Relaxed point defects in CdCaO4 (P21/c)

Each is one defect in a periodic cell, named by the atoms that it adds and removes. Nearby atoms may have rearranged, and its site needn't be the most stable one. Unless it was free, the lattice is the bulk crystal's, which may come from another functional.

Ca in place of one Cd atom (Ca17Cd15O64, charge -4), loosely relaxed in r2SCAN:
96
Lattice="-0.0231 0 10.7722 10.6893 0 5.4004 -0.0116 10.7062 5.3861" pbc="T T T"
Ca 2.598 0.204 2.594
O 4.907 0.432 3.077
O 3.057 3.11 3.2
O 5.68 3.024 4.825
O 2.229 0.388 4.894
O 0.378 3.168 4.938
O 7.5 0.58 5.03
O 2.127 5.806 5.123
Ca 2.588 2.603 5.54
Ca 7.891 2.889 5.51
Cd 5.431 5.314 5.465
Ca 2.524 8.077 5.516
O 4.855 2.172 5.719
O 3.153 4.879 5.69
O 6.006 4.57 7.395
O 0.325 10.241 7.57
O 2.099 1.992 7.734
O 7.643 2.006 7.702
O 0.507 4.843 7.733
O 7.462 7.494 7.847
O 2.171 7.55 7.776
Cd 5.356 2.608 7.999
Ca 2.843 5.318 7.986
Cd 10.677 2.74 8.088
Cd 5.237 8.021 8.094
Ca 7.905 5.231 8.204
O 3.058 3.005 8.285
O 2.975 8.703 8.258
O 4.766 0.435 8.504
O 10.261 0.466 8.478
O 8.44 2.976 8.508
O 10.239 5.82 8.547
O 4.329 6.399 9.1
O 7.48 0.23 10.179
O 5.656 3.134 10.291
O 2.185 5.332 10.342
O 0.508 8.408 10.303
O 0.341 3.023 10.363
O 5.828 8.586 10.383
O 2.318 0.701 10.462
O 7.569 5.742 10.491
Ca 2.894 7.735 10.457
Cd -0.018 10.651 10.642
Ca 0.042 0.08 10.661
Ca 7.909 2.445 10.74
Ca 2.714 2.936 10.651
Cd 5.334 5.436 10.716
Ca 8.087 8.009 10.656
Cd 5.228 10.687 10.796
Cd 0.014 5.308 10.869
Cd 10.594 5.393 10.862
O 8.459 10.297 10.983
O 8.385 4.665 11.116
O 4.93 2.209 11.223
O 10.226 2.24 11.16
O 3.018 10.184 11.168
O 3.154 5.078 11.442
O 5.095 7.75 11.381
O 9.942 7.321 11.515
O 2.32 7.715 12.833
O 0.221 10.383 12.825
O 2.175 2.458 12.931
O 7.533 2.295 13.048
O 5.842 4.91 12.968
O 7.573 7.938 13.047
O 0.46 4.964 13.116
O 5.689 10.307 13.07
Ca 8.099 5.554 13.285
Ca 8.042 10.447 13.314
Cd 5.276 2.727 13.419
Cd 10.599 2.693 13.463
Cd 10.654 7.925 13.454
Cd 0.065 8.043 13.52
Ca 7.913 0.062 13.58
Cd 5.403 8.055 13.59
Ca 2.744 5.527 13.673
Ca 2.426 10.306 13.657
O 10.151 0.502 13.805
O 8.374 3.185 13.912
O 5.096 5.762 13.946
O 10.315 5.633 14.045
O 3.226 7.971 13.992
O 8.497 8.31 14.158
O 0.976 9.083 15.13
O 7.632 5.746 15.65
O 5.815 8.442 15.824
Cd 5.27 10.672 16.109
Ca 8.071 7.965 16.425
O 3.086 10.347 16.546
O 4.861 7.571 16.585
O 10.374 7.586 16.649
O 8.367 10.367 16.619
O 10.106 2.271 16.667
O 8.512 5.138 16.695
O 5.701 10.233 18.372
O 8.444 8.493 19.105

Ca in place of one Cd atom (Ca17Cd15O64, charge -1, atomic moments summing to 0.9 μB), loosely relaxed in r2SCAN:
96
Lattice="-0.0231 0 10.7722 10.6893 0 5.4004 -0.0116 10.7062 5.3861" pbc="T T T"
Ca 2.614 0.056 2.725
Cd 0.019 2.704 2.742
O 4.914 0.384 3.131
O 3.131 2.966 3.243
O 7.496 0.072 4.878
O 2.194 5.741 4.923
O 0.383 8.451 4.931
O 2.236 0.411 5.005
O 5.821 3.062 4.966
O 0.423 3.162 4.963
Cd 5.376 5.29 5.407
Ca 2.665 2.666 5.522
O 4.956 2.207 5.832
O 3.119 4.957 5.797
O 7.62 2.299 7.571
O 0.376 4.908 7.607
O 2.16 7.667 7.611
O 0.352 10.257 7.644
O 5.727 4.882 7.651
O 7.485 7.443 7.687
O 2.192 2.25 7.778
Ca 8.028 5.169 8.003
Ca 2.627 5.421 8.047
Cd 5.416 2.623 8.079
Cd 5.29 8.021 8.077
Ca 8.093 0.034 8.213
O 3.181 3.178 8.4
O 4.868 0.435 8.543
O 4.885 5.78 8.489
O 10.247 5.809 8.515
O 3.061 8.449 8.51
O 10.385 0.466 8.634
O 8.463 2.947 8.63
O 7.573 5.849 10.248
O 2.296 0.44 10.348
O 5.761 3.119 10.346
O 2.187 5.732 10.31
O 0.354 8.432 10.271
O 5.652 8.444 10.328
O 7.482 0.535 10.428
O 0.43 3.137 10.404
Ca 7.974 8.188 10.628
Ca 0.031 0.031 10.746
Ca 2.7 2.73 10.664
Cd 5.373 5.377 10.718
Cd 10.633 5.391 10.765
Ca 2.612 7.994 10.792
Cd 5.302 10.673 10.81
Cd 0.019 10.671 10.893
Ca 8.024 2.764 10.96
O 4.923 2.248 11.228
O 10.317 2.246 11.236
O 3.136 4.977 11.177
O 8.405 5.058 11.207
O 4.868 7.549 11.225
O 10.218 7.6 11.214
O 3.117 10.255 11.219
O 8.474 10.403 11.315
O 7.497 7.781 12.89
O 2.232 2.358 12.968
O 0.407 4.938 13.043
O 5.666 4.876 12.983
O 0.377 10.168 13.024
O 2.252 7.492 13.073
O 5.78 10.311 13.092
O 7.492 2.197 13.186
Cd 0.023 8.021 13.426
Cd 10.614 8.038 13.448
Ca 2.567 10.675 13.448
Cd 5.297 2.633 13.495
Cd 10.634 2.73 13.5
Ca 2.733 5.222 13.464
Ca 7.894 5.565 13.466
Cd 5.312 8.079 13.45
O 8.341 3.32 13.663
O 4.993 5.817 13.937
O 10.236 5.786 13.885
O 3.103 8.426 13.866
O 8.376 8.356 13.951
O 9.835 0.911 14.305
O 5.733 8.452 15.726
O 7.566 5.729 15.788
Ca 8.107 2.411 15.891
Ca 2.649 7.992 16.124
Cd 10.65 5.315 16.163
Cd 5.289 10.697 16.175
Ca 7.989 7.986 16.256
O 8.422 10.27 16.428
O 8.45 4.753 16.491
O 4.908 7.547 16.588
O 10.269 7.526 16.572
O 3.089 10.261 16.624
O 10.299 2.305 16.722
O 5.75 10.241 18.42
Ca 8.067 10.648 18.726
O 8.433 8.383 19.09

Ca in place of one O atom (Ca17Cd16O63, charge +2), loosely relaxed in r2SCAN:
96
Lattice="-0.0231 0 10.7722 10.6893 0 5.4004 -0.0116 10.7062 5.3861" pbc="T T T"
O 2.839 2.871 3.085
O 4.936 0.402 3.174
O 7.637 0.304 4.948
O 5.796 3.068 4.928
O 0.423 8.493 4.991
O 0.391 3.161 5.135
O 2.152 6.013 5.084
O 2.257 0.38 5.258
Ca 8.06 2.57 5.38
Ca 2.708 2.692 5.403
O 3.138 4.982 5.512
O 4.984 2.115 5.745
O 5.782 4.824 7.585
O 2.214 7.99 7.57
O 7.619 2.269 7.66
O 3.192 3.349 7.721
O 0.399 4.933 7.69
Ca 2.655 5.675 7.708
O 0.669 10.544 7.718
O 2.177 2.263 7.833
Cd 5.416 2.61 7.93
Ca 7.979 5.401 8.073
Cd 5.433 7.897 8.087
Cd -0.014 8.093 8.109
Ca 8.094 0.061 8.246
Cd 10.473 2.928 8.395
O 4.864 0.449 8.522
O 4.923 5.67 8.464
O 10.427 0.639 8.578
O 10.246 5.804 8.562
Ca 2.867 10.066 8.615
O 8.289 3.141 8.658
O 3.187 7.828 8.686
Ca 2.959 3.166 9.931
O 2.167 5.397 10.083
O 2.259 0.456 10.293
O 5.407 3.125 10.255
O 5.764 8.433 10.304
O 0.465 8.544 10.313
O 7.542 5.81 10.356
O 7.466 0.514 10.464
O 0.638 3.03 10.594
Cd 5.252 0.01 10.78
Cd 10.66 0.07 10.845
Cd -0.022 5.287 10.771
Cd 5.337 5.42 10.765
Cd 10.646 5.428 10.843
Ca 8.026 8.085 10.818
Cd 5.413 10.622 10.813
Ca 7.771 2.789 10.915
Ca 2.553 7.59 10.959
O 3.152 9.95 11.006
O 4.686 2.226 11.226
O 8.437 4.999 11.234
O 4.91 7.608 11.203
O 10.11 2.289 11.269
O 3.057 5.146 11.263
O 10.286 7.658 11.306
O 8.49 10.34 11.352
Ca 1.92 1.676 12.235
O 5.693 4.853 12.973
O 0.406 4.958 13.055
O 7.593 7.65 13.089
O 0.329 10.302 13.073
O 5.798 10.325 13.089
O 7.443 2.284 13.158
O 2.19 7.529 13.24
Ca 2.638 10.675 13.215
Cd 5.075 2.68 13.532
Cd 10.621 2.728 13.488
Ca 7.944 5.367 13.513
Cd -0.025 8.031 13.494
Cd 5.367 8.067 13.451
Ca 2.71 5.197 13.708
O 3.165 8.505 13.804
O 10.177 0.499 13.919
O 8.416 3.119 13.927
O 5.004 5.824 13.884
O 8.493 8.501 13.917
O 10.258 5.832 13.953
O 5.698 8.483 15.743
O 7.611 5.736 15.817
Ca 2.724 8.26 16.038
Cd 5.38 5.322 16.128
Ca 8.03 8.012 16.145
O 8.424 10.294 16.508
O 8.498 4.842 16.617
O 4.913 7.552 16.623
O 10.398 7.587 16.592
O 3.022 10.498 16.795
O 10.425 2.194 16.851
O 7.614 7.671 18.406
O 5.577 10.153 18.401
Ca 7.872 10.696 18.776
O 8.472 8.477 19.319
Cd 10.601 10.657 21.474

Ca in place of one O atom (Ca17Cd16O63, charge -2), loosely relaxed in r2SCAN:
96
Lattice="-0.0231 0 10.7722 10.6893 0 5.4004 -0.0116 10.7062 5.3861" pbc="T T T"
O 4.938 0.432 3.15
O 0.959 1.187 3.656
O 0.284 8.255 4.761
O 7.515 0.439 4.923
Ca 2.414 2.482 4.935
O 5.787 3.118 4.937
O 2.111 5.923 5.172
O 2.439 0.104 5.312
O 0.214 3.3 5.275
O 3.051 4.761 5.341
Cd 5.356 0.019 5.393
Cd 0.077 0.141 5.402
O 4.745 2.268 5.614
Ca 8.152 2.601 5.553
Ca 2.473 8.416 5.586
O 9.716 1.454 6.742
O 1.014 9.837 6.988
O 2.121 2.386 7.37
O 5.652 4.932 7.499
O 0.156 4.971 7.676
Ca 2.567 5.163 7.674
O 2.376 7.411 7.695
O 7.343 2.351 7.787
Cd 5.199 2.67 7.841
Ca 8.175 0.178 7.885
Ca 7.882 5.591 7.938
Cd 5.305 8.002 7.995
Cd 0.162 8.115 8.035
Ca 2.612 0.145 8.053
Cd 0.035 2.679 8.346
O 3.085 2.986 8.332
O 4.821 5.766 8.427
Ca 2.691 10.468 8.38
O 4.941 0.423 8.478
O 10.172 5.707 8.501
Cd 10.21 2.797 8.559
O 8.084 3.321 8.625
O 8.405 8.229 8.57
O 3.144 8.26 8.637
O 5.463 3.306 10.135
O 2.323 5.615 10.096
O 7.696 0.412 10.228
O 7.485 5.709 10.226
O 5.748 8.505 10.213
O 2.493 0.707 10.378
O 0.798 3.053 10.404
O 0.425 8.493 10.351
Ca 3.095 3.145 10.639
Cd 5.449 0.008 10.711
Cd 0.139 5.114 10.761
Cd 5.333 5.481 10.755
Cd 10.529 5.46 10.803
Cd 10.324 10.354 10.769
Ca 7.684 2.72 10.893
Ca 2.674 7.786 10.902
Ca 7.803 7.831 11.004
O 8.131 10.04 11.071
O 5.292 2.262 11.191
O 10.115 7.593 11.184
O 8.282 5.01 11.267
O 3.136 5.4 11.337
O 5.093 7.657 11.252
O 10.042 2.355 11.452
O 3.376 9.95 11.473
Ca 1.229 1.557 12.126
O 5.813 4.983 13.017
O 5.887 10.326 13.04
O 0.358 4.774 13.11
O 0.324 10.219 13.051
O 7.488 2.221 13.171
O 2.216 7.605 13.189
O 2.93 2.949 13.259
O 7.573 7.553 13.368
Cd 5.152 2.711 13.499
Cd 5.236 8.168 13.526
Ca 8.12 5.233 13.605
Ca 2.632 5.279 13.692
O 8.585 8.62 13.659
O 4.935 5.879 13.837
O 10.248 0.378 14.01
O 3.018 8.538 14.043
O 8.43 2.974 14.053
O 10.29 5.964 14.053
O 5.762 8.452 15.747
O 7.582 5.776 15.835
Ca 8.109 8.08 15.878
Cd 5.287 5.4 16.059
O 10.335 7.469 16.537
O 4.788 7.645 16.546
O 8.559 10.323 16.535
O 8.53 4.894 16.582
O 3.32 10.628 16.728
O 7.497 7.857 18.186
O 5.712 10.257 18.414
Cd 10.627 7.934 18.745
Ca 7.977 10.564 18.846

Cd in place of one Ca atom (Ca15Cd17O64, charge -2), loosely relaxed in r2SCAN:
96
Lattice="-0.0231 0 10.7722 10.6893 0 5.4004 -0.0116 10.7062 5.3861" pbc="T T T"
O 2.218 2.234 2.43
O 4.815 0.418 3.156
O 0.379 8.396 4.826
O 2.251 0.331 4.977
O 7.498 0.53 5.004
O 5.792 3.101 4.972
O 0.461 3.224 5.048
O 2.232 5.805 4.988
Ca 2.656 2.624 5.303
Cd 5.335 0.01 5.412
Ca 2.612 8.087 5.466
Cd 0.044 10.646 5.467
Ca 8.063 2.753 5.579
O 4.907 2.258 5.835
O 3.126 4.9 5.767
O 0.472 10.104 7.511
O 2.275 2.365 7.647
O 5.699 4.891 7.622
O 7.471 2.159 7.727
O 0.4 4.961 7.681
O 2.29 7.447 7.708
Cd 0.053 8.061 8.031
Ca 2.599 0.032 8.069
Cd 5.335 2.624 8.12
Cd 10.639 2.645 8.144
Ca 2.725 5.195 8.07
Ca 7.95 5.527 8.105
Cd 5.324 8.069 8.074
Cd 2.483 10.65 8.08
Cd 0.021 2.704 8.188
O 8.286 3.307 8.194
O 4.898 0.372 8.514
O 10.281 5.78 8.488
O 3.122 8.433 8.453
O 4.96 5.806 8.551
O 8.397 8.373 8.552
O 3.169 2.981 8.675
O 9.631 1.126 9.18
O 7.445 0.053 10.323
O 2.243 0.41 10.319
O 2.216 5.738 10.329
O 0.359 8.489 10.342
O 5.725 8.455 10.341
O 5.846 3.065 10.363
O 0.439 3.172 10.37
O 7.556 5.765 10.406
Ca 8.223 2.393 10.485
Cd 10.654 0.051 10.688
Ca 2.646 8.025 10.704
Cd 5.352 5.283 10.788
Cd 10.67 5.367 10.786
Ca 2.658 2.627 10.946
Ca 7.985 8.028 10.86
O 8.459 4.795 11.098
O 10.251 7.554 11.146
O 8.432 10.312 11.087
O 4.958 2.235 11.231
O 3.103 4.929 11.221
O 4.905 7.552 11.208
O 3.145 10.246 11.25
O 10.427 2.368 11.429
O 7.614 2.303 12.977
O 0.37 4.859 12.994
O 5.727 4.884 13.044
O 2.176 7.662 12.98
O 5.795 10.247 13.048
O 0.343 10.266 12.963
O 7.481 7.47 13.063
Ca 8.035 5.207 13.385
Ca 8.195 10.658 13.427
Cd 5.389 2.613 13.484
Ca 2.603 5.413 13.481
Cd 5.285 8.038 13.464
Ca 8.067 0.033 13.583
O 8.457 8.363 13.754
O 3.167 3.168 13.854
O 4.881 5.781 13.882
O 10.247 5.86 13.928
O 3.049 8.433 13.919
O 10.361 0.443 13.979
O 8.451 2.98 14.022
O 7.531 5.824 15.634
O 5.615 8.43 15.732
Ca 7.945 8.148 16.032
Cd 5.332 5.341 16.122
Cd 10.649 5.391 16.167
Cd 5.287 10.694 16.208
O 10.336 2.232 16.624
O 8.402 5.066 16.583
O 4.833 7.526 16.625
O 10.201 7.596 16.592
O 3.114 10.347 16.626
O 8.413 10.317 16.741
O 7.481 7.736 18.311
O 5.736 10.309 18.495
Cd 10.613 8.041 18.796

Cd in place of one Ca atom (Ca15Cd17O64, charge -4), loosely relaxed in r2SCAN:
96
Lattice="-0.0231 0 10.7722 10.6893 0 5.4004 -0.0116 10.7062 5.3861" pbc="T T T"
Cd 0.059 0.094 0.176
O 1.985 2.21 2.394
O 4.094 0.913 3.816
O 5.58 3.257 4.827
O 0.065 8.44 4.814
O 7.484 0.519 5.021
Ca 3.015 2.51 4.992
O 0.656 3.081 5.047
O 2.135 5.979 5.104
Cd 0.042 0.034 5.212
Ca 7.791 2.796 5.437
O 3.133 4.906 5.404
Cd 0.014 5.207 5.375
Ca 2.323 8.34 5.648
O 2.179 0.39 5.678
O 5.19 2.326 5.96
O 0.922 9.713 7.2
O 5.511 4.901 7.545
O 2.395 2.585 7.635
O 7.557 2.328 7.737
O 0.485 4.968 7.693
O 2.435 7.346 7.803
Ca 8.076 0.047 7.88
Ca 2.912 5.109 7.852
Ca 2.461 0.106 7.99
Cd 5.388 8.404 7.997
Cd 10.532 2.772 8.143
Cd 0.143 7.921 8.095
Cd 5.371 2.613 8.205
Cd 0.089 2.757 8.165
Ca 7.754 5.604 8.174
Cd 2.546 10.658 8.155
O 4.846 0.382 8.471
O 8.295 3.392 8.463
O 10.161 5.742 8.507
O 8.339 8.15 8.523
O 5.169 5.934 8.59
O 3.205 8.381 8.553
O 3.246 3.022 8.79
O 9.758 0.942 8.932
O 2.135 5.535 10.145
O 2.214 0.5 10.288
O 0.417 8.43 10.335
O 0.384 3.106 10.436
O 5.987 3.099 10.36
O 5.884 8.421 10.356
Ca 8.267 2.242 10.549
O 7.654 5.712 10.578
Ca 2.669 7.734 10.723
Cd 5.231 10.632 10.715
Cd 5.367 5.267 10.814
Ca 8.156 7.994 10.912
O 8.471 10.276 10.973
O 5.032 2.25 11.135
Ca 2.702 2.75 11.054
O 8.54 4.65 11.148
O 10.365 7.403 11.232
O 4.987 7.551 11.18
O 3.075 5.181 11.258
O 3.08 9.953 11.335
O 10.467 2.315 11.383
O 7.708 2.229 13.035
O 5.644 4.768 13.02
O 0.399 4.944 13.035
O 2.136 7.626 13.043
O 0.128 10.194 13.017
O 5.752 10.286 12.982
O 7.488 7.551 13.143
Ca 7.909 5.222 13.321
Cd 5.425 2.088 13.4
O 3.054 3.201 13.408
Cd 5.179 8.13 13.417
O 8.568 8.49 13.594
Ca 2.671 5.444 13.673
O 4.968 5.849 13.812
O 10.193 5.768 13.893
O 8.507 3.074 13.983
O 2.948 8.453 13.997
O 10.444 0.526 14.057
O 7.505 10.641 15.544
O 7.572 5.828 15.643
O 5.603 8.391 15.661
Ca 7.958 8.228 15.885
Cd 5.334 5.538 16.073
Cd 10.589 5.319 16.166
Cd 5.359 10.655 16.211
O 10.181 7.571 16.541
O 10.088 2.29 16.614
O 4.683 7.666 16.596
O 8.508 10.426 16.625
O 3.182 10.561 16.599
O 8.348 5.046 16.662
O 7.475 7.732 18.129
O 6.032 10.447 18.312
Cd 10.593 7.937 18.783
Ca 8.173 10.597 18.959

Cd in place of one Ca atom (Ca15Cd17O64, charge -3, atomic moments summing to 0.9 μB), relaxed in r2SCAN:
96
Lattice="-0.0231 0 10.7722 10.6893 0 5.4004 -0.0116 10.7062 5.3861" pbc="T T T"
O 2.212 2.228 2.477
O 4.751 0.401 3.083
O 7.162 0.842 4.743
O 0.386 8.359 4.815
O 2.275 0.331 4.995
O 0.445 3.216 5
O 5.73 3.202 5.011
O 2.216 5.807 4.973
Ca 2.64 2.647 5.275
Cd 5.331 0.031 5.417
Ca 8.033 2.707 5.547
Ca 2.586 8.083 5.505
Cd 0.01 10.626 5.494
O 3.105 4.916 5.775
O 4.855 2.346 5.867
O 0.579 10.046 7.511
O 2.292 2.384 7.639
O 5.681 4.901 7.643
O 7.472 2.169 7.739
O 0.429 4.952 7.679
O 2.3 7.396 7.736
Cd 0.057 8.043 8.021
Ca 2.586 0.046 8.088
Cd 5.334 2.628 8.123
Cd 10.615 2.625 8.121
Ca 2.749 5.158 8.091
Ca 7.941 5.519 8.098
Cd 5.333 8.075 8.094
Cd 2.542 10.633 8.075
Cd 0.036 2.706 8.179
O 8.283 3.305 8.245
O 4.883 0.379 8.535
O 10.275 5.77 8.477
O 3.137 8.394 8.458
O 8.394 8.363 8.525
O 4.97 5.816 8.594
O 3.17 2.946 8.711
O 9.619 1.069 9.127
O 2.2 0.415 10.33
O 2.216 5.747 10.345
O 0.346 8.47 10.34
O 5.868 3.05 10.37
O 0.482 3.187 10.366
O 7.577 5.767 10.411
O 5.699 8.434 10.368
Ca 8.232 2.326 10.496
Cd 10.669 0.042 10.644
Ca 2.646 8.038 10.7
Cd 5.379 5.262 10.819
Cd 10.663 5.346 10.787
Ca 8.002 8.069 10.837
Ca 2.683 2.605 10.994
O 8.458 4.773 11.106
O 10.267 7.52 11.146
O 8.567 10.207 11.116
O 3.106 4.916 11.215
O 4.885 7.517 11.23
O 4.992 2.232 11.267
O 3.168 10.25 11.275
O 10.453 2.348 11.402
O 7.656 2.352 12.941
O 0.365 10.247 12.901
O 0.368 4.849 12.984
O 7.477 7.499 13.043
O 2.178 7.668 12.978
O 5.726 4.869 13.073
O 5.773 10.243 13.071
Ca 8.17 10.637 13.335
Ca 8.024 5.235 13.394
Ca 2.604 5.417 13.476
Cd 5.273 8.039 13.473
Cd 5.458 2.569 13.557
Ca 8.086 0.056 13.694
O 3.197 3.176 13.83
O 8.465 8.334 13.79
O 10.427 0.439 13.934
O 4.874 5.788 13.884
O 10.253 5.841 13.912
O 3.034 8.437 13.937
O 8.49 3.021 13.994
O 7.535 5.882 15.658
O 5.615 8.425 15.743
O 7.446 10.667 15.682
Cd 5.319 5.398 16.14
Ca 7.954 8.225 16.058
Cd 10.63 5.383 16.154
Cd 5.296 10.699 16.209
O 10.345 2.259 16.604
O 8.381 5.043 16.566
O 4.811 7.55 16.644
O 10.19 7.583 16.599
O 3.122 10.346 16.58
O 8.413 10.415 16.787
O 7.474 7.718 18.294
O 5.725 10.305 18.471
Cd 10.616 8.04 18.798

Cd in place of one Ca atom (Ca15Cd17O64, charge -5, atomic moments summing to 0.9 μB), loosely relaxed in r2SCAN:
96
Lattice="-0.0231 0 10.7722 10.6893 0 5.4004 -0.0116 10.7062 5.3861" pbc="T T T"
Cd 0.01 0.004 0.155
O 1.992 2.219 2.447
O 4.066 0.919 3.812
O 7.111 0.777 4.647
O 0.248 8.34 4.793
Ca 2.934 2.529 4.94
O 5.64 3.247 4.938
O 0.607 3.133 5.021
O 2.155 5.984 5.032
Cd 0.057 0.045 5.22
Ca 7.9 2.698 5.428
Cd 0.008 5.265 5.369
O 3.084 4.907 5.503
O 2.175 0.438 5.715
Ca 2.423 8.326 5.658
O 4.986 2.435 6.018
O 0.962 9.696 7.198
O 5.537 4.908 7.587
O 7.544 2.253 7.711
O 2.403 2.562 7.706
O 0.485 4.962 7.67
O 2.401 7.301 7.774
Ca 2.905 5.079 7.902
Ca 2.473 0.117 8.018
Cd 0.1 7.937 8.037
Cd 5.38 8.361 8.015
Cd 10.531 2.746 8.119
Ca 7.786 5.533 8.139
Cd 2.576 10.642 8.135
Cd 5.378 2.614 8.218
Cd 0.112 2.745 8.171
O 8.282 3.332 8.421
O 4.846 0.377 8.516
O 10.16 5.738 8.476
O 8.365 8.23 8.508
O 3.18 8.336 8.51
O 5.114 5.93 8.604
O 9.783 0.932 8.94
O 3.254 3.011 8.855
O 2.157 5.613 10.158
O 2.173 0.503 10.298
O 0.396 8.441 10.304
O 0.468 3.143 10.423
O 6 3.088 10.379
O 5.767 8.442 10.358
Ca 8.285 2.256 10.549
O 7.623 5.733 10.497
Ca 2.663 7.806 10.706
Cd 5.363 5.25 10.824
Ca 8.048 8.069 10.841
Cd 5.214 10.703 10.788
Ca 2.743 2.674 11.102
O 8.513 4.705 11.127
O 8.569 10.226 11.101
O 5.083 2.248 11.21
O 3.058 5.096 11.238
O 10.258 7.443 11.174
O 4.945 7.523 11.207
O 3.072 9.994 11.335
O 10.475 2.339 11.383
O 7.758 2.306 12.946
O 5.67 4.829 13.042
O 0.386 4.935 12.998
O 2.153 7.657 13.016
O 0.176 10.194 12.985
O 5.756 10.283 13.033
O 7.487 7.555 13.062
Ca 7.936 5.245 13.344
Ca 8.116 10.669 13.275
O 3.044 3.235 13.427
Cd 5.199 8.103 13.431
Cd 5.559 1.959 13.506
Ca 2.649 5.461 13.605
O 4.921 5.851 13.837
O 8.524 8.385 13.755
O 10.214 5.777 13.877
O 10.453 0.511 14.013
O 8.544 3.083 13.957
O 2.958 8.469 13.988
O 7.535 10.66 15.575
O 7.559 5.867 15.662
O 5.624 8.379 15.66
Ca 7.954 8.251 16.005
Cd 10.608 5.334 16.136
Cd 5.308 5.472 16.082
Cd 5.368 10.659 16.19
O 10.201 7.573 16.548
O 10.192 2.297 16.593
O 8.359 5.014 16.606
O 4.728 7.626 16.591
O 3.182 10.574 16.569
O 8.527 10.457 16.665
O 7.484 7.672 18.195
O 6.014 10.367 18.243
Cd 10.602 7.953 18.783
Ca 8.141 10.639 19.01

Cd in place of one O atom (Ca16Cd17O63, charge +2), relaxed in r2SCAN:
96
Lattice="-0.0231 0 10.7722 10.6893 0 5.4004 -0.0116 10.7062 5.3861" pbc="T T T"
O 2.869 2.881 3.073
O 4.936 0.408 3.185
O 5.79 3.062 4.922
O 7.638 0.33 4.959
O 0.431 8.519 4.977
O 0.397 3.151 5.094
O 2.158 5.971 5.052
O 2.248 0.384 5.21
Ca 2.702 2.683 5.439
O 3.14 4.962 5.533
O 4.973 2.125 5.752
O 7.607 2.263 7.647
O 5.798 4.829 7.578
O 2.211 7.957 7.577
O 0.404 4.935 7.671
Ca 2.666 5.64 7.75
O 0.661 10.561 7.73
O 2.178 2.249 7.813
O 3.196 3.335 7.804
Cd 5.408 2.623 7.947
Ca 7.981 5.417 8.106
Cd 5.439 7.902 8.09
Cd -0.017 8.078 8.109
Ca 8.052 0.05 8.221
Cd 10.456 2.911 8.36
O 4.848 0.458 8.537
O 4.945 5.679 8.459
O 10.364 0.607 8.58
O 8.278 3.145 8.637
O 10.259 5.803 8.553
Ca 2.879 10.049 8.586
O 3.189 7.813 8.69
Ca 2.913 3.096 10.032
O 2.165 5.392 10.101
O 5.458 3.143 10.25
O 5.768 8.439 10.314
O 0.469 8.539 10.303
O 7.476 0.482 10.449
O 0.501 3.063 10.432
O 7.544 5.838 10.384
O 2.246 0.636 10.451
Cd 5.256 0.008 10.794
Cd 10.655 0.059 10.835
Cd 5.333 5.416 10.759
Cd 10.647 5.424 10.836
Ca 8.038 8.104 10.822
Cd 5.407 10.633 10.809
Ca 7.788 2.755 10.895
Ca 2.551 7.593 10.956
O 3.14 9.961 10.992
O 4.761 2.236 11.224
O 8.442 4.973 11.206
O 4.908 7.61 11.205
O 10.132 2.287 11.257
O 3.06 5.14 11.273
O 10.306 7.672 11.294
O 8.504 10.351 11.34
Cd 1.919 1.684 12.43
O 0.412 4.95 13.047
O 5.669 4.856 12.978
O 7.444 2.27 13.131
O 7.589 7.659 13.084
O 0.344 10.293 13.067
O 5.755 10.321 13.088
O 2.196 7.541 13.242
Ca 2.643 10.683 13.199
Cd 5.132 2.66 13.509
Cd 10.612 2.724 13.485
Ca 7.935 5.364 13.477
Cd -0.024 8.033 13.488
Cd 5.36 8.062 13.454
Ca 2.711 5.214 13.673
O 3.154 8.526 13.82
O 10.191 0.481 13.921
O 8.401 3.113 13.908
O 4.992 5.828 13.895
O 10.245 5.825 13.925
O 8.497 8.502 13.912
O 5.702 8.48 15.742
O 7.606 5.73 15.777
Ca 2.719 8.204 16.048
Cd 5.387 5.32 16.132
Ca 8.027 8.005 16.142
Ca 8.056 2.603 16.15
Cd 10.652 5.298 16.159
O 8.426 10.284 16.533
O 8.48 4.88 16.638
O 4.918 7.554 16.627
O 10.397 7.589 16.586
O 10.456 2.212 16.833
O 3.032 10.456 16.786
O 7.614 7.675 18.402
O 5.588 10.161 18.419
Ca 7.891 10.691 18.796
O 8.475 8.465 19.324
Cd 10.627 10.687 21.493
